Relaxed surfaces of SiZrS (P4/nmm)

Miller indices refer to the conventional cell with roughly a = 3.5 Å, c = 8.2 Å. A slab's termination, or an adsorbate's site, needn't be the most stable one. Unless it was free, the lattice is the bulk crystal's, which may come from another functional.

A (111) slab (10 S, 10 Si and 10 Zr atoms), relaxed in r2SCAN:
30
Lattice="5.0195 0 0 2.5098 8.5231 0 0 0 25.7049" pbc="T T F"
S 2.51 2.501 7.607
Zr 5.02 1.759 7.803
Si 3.774 7.809 8.036
Si 6.265 7.809 8.036
S 5.02 4.5 8.259
Zr 2.51 5.282 8.641
Zr 2.51 1.02 9.947
S 5.02 1.857 10.261
Si 3.763 7.064 10.404
Si 6.276 7.064 10.404
S 2.51 3.756 10.721
Zr 5.02 4.576 10.963
Zr 5.02 0.238 12.332
S 2.51 1.096 12.57
Si 3.768 6.306 12.852
Si 6.271 6.306 12.852
S 5.02 2.993 13.135
Zr 2.51 3.851 13.373
Zr 5.02 8.036 14.741
S 5.02 0.333 14.984
Si 3.763 5.548 15.301
Si 6.276 5.548 15.301
S 2.51 2.232 15.444
Zr 5.02 3.069 15.758
Zr 2.51 7.33 17.064
S 5.02 8.112 17.446
Si 3.774 4.803 17.669
Si 6.265 4.803 17.669
Zr 2.51 2.33 17.902
S 5.02 1.588 18.098

A (212) slab (14 S, 14 Si and 14 Zr atoms), relaxed in r2SCAN:
42
Lattice="7.9365 0 0 1.5873 8.742 0 0 0 25.3395" pbc="T T F"
S 8.391 7.14 7.473
Si 7.672 2.004 7.81
Zr 2.636 8.207 8.206
Si 1.982 2.156 8.647
Zr 8.454 4.583 8.628
S 5.131 7.805 8.817
S 2.859 5.57 8.937
Si 4.336 2.459 9.277
Zr 5.922 0.105 9.358
Si 6.74 2.765 9.965
Zr 5.116 5.104 10.072
S 7.52 6.179 10.427
S 1.927 8.336 10.542
Si 1.183 3.021 10.818
Zr 2.789 0.664 10.899
Si 3.58 3.293 11.535
Zr 1.984 5.667 11.495
S 5.176 0.16 11.902
S 4.366 6.768 11.926
Si 5.938 3.599 12.286
Zr 7.519 1.297 12.381
Zr 6.767 6.197 12.958
Si 8.348 3.894 13.054
S 1.984 0.725 13.413
S 9.11 7.333 13.438
Zr 4.365 1.827 13.844
Si 2.769 4.201 13.804
Zr 3.56 6.83 14.44
Si 5.166 4.472 14.522
S 6.01 7.899 14.798
S 6.766 1.315 14.913
Zr 1.233 2.39 15.267
Si 7.546 4.728 15.375
Zr 8.364 7.389 15.982
Si 2.013 5.035 16.062
S 3.491 1.923 16.402
S 2.806 8.431 16.523
Zr 5.832 2.91 16.712
Si 4.367 5.338 16.692
Zr 5.301 8.029 17.134
Si 6.613 5.489 17.529
S 5.895 0.354 17.867

A (101) slab (10 S, 10 Si and 10 Zr atoms), relaxed in r2SCAN:
30
Lattice="3.5493 0 0 0 8.8849 0 0 0 30.4412" pbc="T T F"
S 2.662 1.841 7.477
Si 2.662 6.955 7.806
Zr 0.887 0.349 8.684
Zr 2.662 4.303 8.736
Si 0.887 6.426 9.388
S 0.887 2.874 9.977
S 2.662 0.334 10.688
Si 2.662 5.691 11.136
Zr 2.662 2.968 11.928
Zr 0.887 7.714 11.988
Si 0.887 5.004 12.758
S 0.887 1.447 13.184
S 2.662 7.805 13.989
Si 2.662 4.273 14.416
Zr 2.662 1.547 15.177
Zr 0.887 6.297 15.264
Si 0.887 3.572 16.025
S 0.887 0.04 16.452
S 2.662 6.398 17.257
Si 2.662 2.84 17.683
Zr 2.662 0.131 18.453
Zr 0.887 4.877 18.513
Si 0.887 2.154 19.305
S 0.887 7.511 19.753
S 2.662 4.971 20.464
Si 2.662 1.419 21.053
Zr 0.887 3.542 21.705
Zr 2.662 7.495 21.757
Si 0.887 0.89 22.635
S 0.887 6.004 22.964

A (110) slab (20 S, 20 Si and 20 Zr atoms), relaxed in r2SCAN:
60
Lattice="5.0195 0 0 0 16.2904 0 0 0 27.5488" pbc="T T F"
Si 1.255 0 7.573
Si 3.765 0 7.573
S 2.51 5.169 8.612
S 0 11.121 8.612
S 0 3.109 8.669
S 2.51 13.182 8.669
Zr 2.51 2.237 8.811
Zr 0 14.053 8.811
Zr 0 5.807 9.011
Zr 2.51 10.484 9.011
Si 1.255 8.145 9.92
Si 3.765 8.145 9.92
Si 1.255 0 9.979
Si 3.765 0 9.979
Zr 0 2.218 11.232
S 2.51 3.097 11.249
S 0 13.194 11.249
Zr 2.51 14.072 11.232
S 0 5.053 11.341
Zr 2.51 5.953 11.289
Zr 0 10.338 11.289
S 2.51 11.238 11.341
Si 1.255 0 12.516
Si 3.765 0 12.516
Si 1.255 8.145 12.492
Si 3.765 8.145 12.492
Zr 2.51 2.186 13.748
Zr 0 14.104 13.748
S 0 3.066 13.761
S 2.51 5.079 13.788
Zr 0 5.959 13.801
Zr 2.51 10.331 13.801
S 0 11.211 13.788
S 2.51 13.224 13.761
Si 1.255 8.145 15.033
Si 3.765 8.145 15.033
Si 1.255 0 15.056
Si 3.765 0 15.056
S 2.51 3.092 16.208
S 0 13.198 16.208
Zr 0 2.192 16.26
S 0 5.049 16.299
Zr 2.51 5.927 16.316
Zr 0 10.363 16.316
S 2.51 11.242 16.299
Zr 2.51 14.098 16.26
Si 1.255 0 17.628
Si 3.765 0 17.628
Si 1.255 8.145 17.57
Si 3.765 8.145 17.57
Zr 2.51 2.338 18.537
Zr 0 13.952 18.537
Zr 0 5.908 18.738
Zr 2.51 10.383 18.738
S 0 2.976 18.937
S 2.51 5.037 18.879
S 0 11.254 18.879
S 2.51 13.315 18.937
Si 1.255 8.145 19.976
Si 3.765 8.145 19.976

A (313) slab (20 S, 20 Si and 20 Zr atoms), relaxed in r2SCAN:
60
Lattice="8.8849 0 0 -1.4179 11.134 0 0 0 26.1367" pbc="T T F"
S 0.391 9.711 7.496
Si 5.556 9.903 7.834
Zr 0.348 0.416 8.467
S 0.382 6.27 8.498
Zr 2.88 10.073 8.711
Si 5.538 6.381 8.836
Si 6.413 0.803 8.974
Zr 7.798 8.291 9.192
S 2.898 1.007 9.291
S 0.311 2.845 9.415
Zr 2.87 6.654 9.718
Si 4.992 8.537 9.83
Si 5.699 2.946 9.89
Zr 7.741 4.948 10.187
S 1.453 8.701 10.384
Zr 2.941 3.144 10.713
S -1.075 10.532 10.692
Si 4.97 5.157 10.863
Si 4.283 10.73 11.003
Zr 7.747 1.555 11.334
S 1.457 5.262 11.373
S 7.795 7.198 11.607
Zr 1.537 10.953 11.724
Si 5.012 1.778 11.996
Si 4.261 7.317 12.02
S 1.448 1.875 12.42
Zr 6.267 9.258 12.366
S 7.81 3.853 12.631
Zr 1.548 7.551 12.786
Si 4.28 3.938 13.047
Si 3.565 9.507 13.09
Zr 6.296 5.894 13.351
S 0.035 9.592 13.506
S 7.815 0.436 13.717
Zr 1.578 4.188 13.77
Si 4.251 0.533 14.141
Si 3.583 6.128 14.117
Zr 6.308 2.492 14.413
S 0.05 6.247 14.53
Zr 1.516 0.756 14.803
S 6.388 8.183 14.764
Si 3.561 2.715 15.133
Si 2.875 8.289 15.274
S 0.034 2.913 15.445
Zr 4.904 10.301 15.423
S 6.392 4.744 15.752
Zr 0.104 8.497 15.95
Si 2.146 10.499 16.247
Si 2.853 4.908 16.306
Zr 4.975 6.791 16.419
S 7.534 10.6 16.721
S 6.365 1.304 16.845
Zr 0.046 5.154 16.944
Si 2.85 1.508 17.163
Si 2.307 7.064 17.3
Zr 4.965 3.372 17.426
S 7.462 7.175 17.639
Zr 0.029 1.895 17.67
Si 2.289 3.542 18.303
S 7.453 3.734 18.64

A (201) slab (12 S, 12 Si and 12 Zr atoms), relaxed in r2SCAN:
36
Lattice="3.5493 0 0 0 16.6726 0 0 0 25.4039" pbc="T T F"
Si 2.662 16.416 7.686
S 2.662 11.44 8.048
S 0.887 4.495 8.341
Zr 0.887 1.866 8.369
Si 2.662 7.887 9.007
Zr 2.662 13.87 9.017
Si 0.887 16.033 9.343
Zr 0.887 10.141 9.519
S 2.662 2.308 10.112
Zr 2.662 5.206 10.149
S 0.887 12.752 10.498
Si 0.887 7.473 10.603
Si 2.662 15.662 11.214
S 2.662 10.456 11.502
Zr 0.887 1.119 11.669
S 0.887 4.066 11.875
Si 2.662 7.062 12.444
Zr 2.662 13.172 12.426
Zr 0.887 9.193 12.978
Si 0.887 15.303 12.96
S 2.662 1.626 13.529
Zr 2.662 4.573 13.735
S 0.887 11.908 13.901
Si 0.887 6.703 14.19
Si 2.662 14.891 14.801
S 2.662 9.612 14.906
Zr 0.887 0.485 15.255
S 0.887 3.384 15.292
Zr 2.662 12.223 15.885
Si 2.662 6.332 16.061
Zr 0.887 8.495 16.386
Si 0.887 14.478 16.397
Zr 2.662 3.826 17.035
S 2.662 1.197 17.063
S 0.887 10.924 17.356
Si 0.887 5.948 17.718

A (312) slab (20 S, 20 Si and 20 Zr atoms), relaxed in r2SCAN:
60
Lattice="9.5677 0 0 4.3009 9.9115 0 0 0 26.3519" pbc="T T F"
S 6.946 0.426 7.453
Si 0.801 1.652 8.269
Si 7.756 6.672 8.327
Zr 9.017 9.091 8.442
S 5.568 3.556 8.506
Zr 13.147 9.084 8.573
S 10.937 7.634 9.142
Si 8.905 4.787 9.333
Si 6.313 9.717 9.262
Zr 7.611 2.202 9.37
Zr 3.291 2.328 9.445
S 4.3 6.787 9.527
S 5.277 0.866 10.267
Si 10.242 2.945 10.33
Zr 6.316 5.282 10.376
Si 7.608 7.822 10.434
Zr 11.449 5.509 10.507
S 8.266 0.018 10.799
S 3.915 4.012 11.282
Si 1.99 1.05 11.52
Si 8.885 6 11.511
Zr 5.072 8.394 11.566
Zr 10.144 8.562 11.56
S 6.943 3.062 11.797
S 12.199 7.124 12.398
Zr 4.525 1.761 12.624
Si 10.227 4.174 12.644
Si 7.589 9.126 12.635
Zr 9.025 1.648 12.668
S 5.632 6.149 12.836
S 6.569 0.334 13.516
Si 1.974 2.309 13.708
Zr 7.676 4.723 13.728
Zr 3.176 4.836 13.684
Si 8.913 7.268 13.717
S 4.303 9.271 13.954
S 5.258 3.422 14.555
Si 3.316 0.483 14.841
Si 10.211 5.433 14.832
Zr 6.358 7.833 14.792
Zr 11.43 8.001 14.786
S 8.286 2.472 15.07
S 3.935 6.466 15.553
Zr 0.752 0.974 15.845
Si 8.894 8.573 15.918
Zr 5.885 1.202 15.976
Si 1.959 3.539 16.022
S 6.924 5.617 16.085
S 12.202 9.608 16.825
Zr 8.91 4.156 16.907
Si 3.296 1.697 17.019
Zr 4.59 4.281 16.981
Si 10.189 6.678 17.09
S 5.565 8.761 17.21
S 6.633 2.927 17.846
Zr 3.355 7.311 17.779
Zr 7.485 7.304 17.91
Si 8.745 9.723 18.024
Si 11.4 4.832 18.083
S 5.255 6.057 18.899

A (110) slab (10 S, 10 Si and 10 Zr atoms), relaxed in r2SCAN with the first 12 atoms held:
30
Lattice="5.0195 0 0 0 8.1452 0 0 0 26.2939" pbc="T T F"
Si 1.255 0 11.265
Si 3.765 0 11.265
Zr 0 2.186 12.52
S 2.51 3.073 12.52
S 0 5.073 12.52
Zr 2.51 5.959 12.52
Si 1.255 0 13.774
Si 3.765 0 13.774
Zr 2.51 2.186 15.029
S 0 3.073 15.029
S 2.51 5.073 15.029
Zr 0 5.959 15.029
S 2.51 2.991 7.354
S 0 5.154 7.354
Zr 0 2.322 7.75
Zr 2.51 5.823 7.75
Si 1.255 0 8.651
Si 3.765 0 8.651
Zr 2.51 2.174 10.03
Zr 0 5.971 10.03
S 0 3.104 10.054
S 2.51 5.041 10.054
Si 1.255 0 16.31
Si 3.765 0 16.31
Zr 0 2.258 17.464
Zr 2.51 5.887 17.464
S 2.51 3.101 17.6
S 0 5.045 17.6
Si 1.255 0 18.709
Si 3.765 0 18.709

A (201) slab (12 S, 12 Si and 12 Zr atoms), relaxed in r2SCAN:
36
Lattice="3.5493 0 0 0 16.6726 0 0 0 25.8297" pbc="T T F"
S 2.662 2.451 7.494
Zr 2.662 4.946 8.409
Si 0.887 7.081 8.509
Si 2.662 15.556 8.529
Zr 0.887 1.235 8.996
S 2.662 10.564 9.083
S 0.887 3.866 9.884
Zr 2.662 13.128 9.934
Si 2.662 6.994 10.182
Si 0.887 15.326 10.181
Zr 0.887 9.28 10.527
S 2.662 1.609 10.97
S 0.887 11.997 11.418
Zr 2.662 4.424 11.745
Si 0.887 6.616 12.04
Si 2.662 14.955 12.054
Zr 0.887 0.417 12.504
S 2.662 9.67 12.526
S 0.887 3.225 13.304
Zr 2.662 12.478 13.325
Si 2.662 6.279 13.79
Si 0.887 14.612 13.776
Zr 0.887 8.471 14.085
S 2.662 0.898 14.411
S 0.887 11.286 14.859
Zr 2.662 3.615 15.302
Si 0.887 5.901 15.647
Si 2.662 14.241 15.649
S 2.662 9.028 15.946
Zr 0.887 16.439 15.896
S 0.887 2.33 16.747
Zr 2.662 11.66 16.833
Si 2.662 5.814 17.321
Si 0.887 14.011 17.301
Zr 0.887 7.948 17.421
S 0.887 10.444 18.336
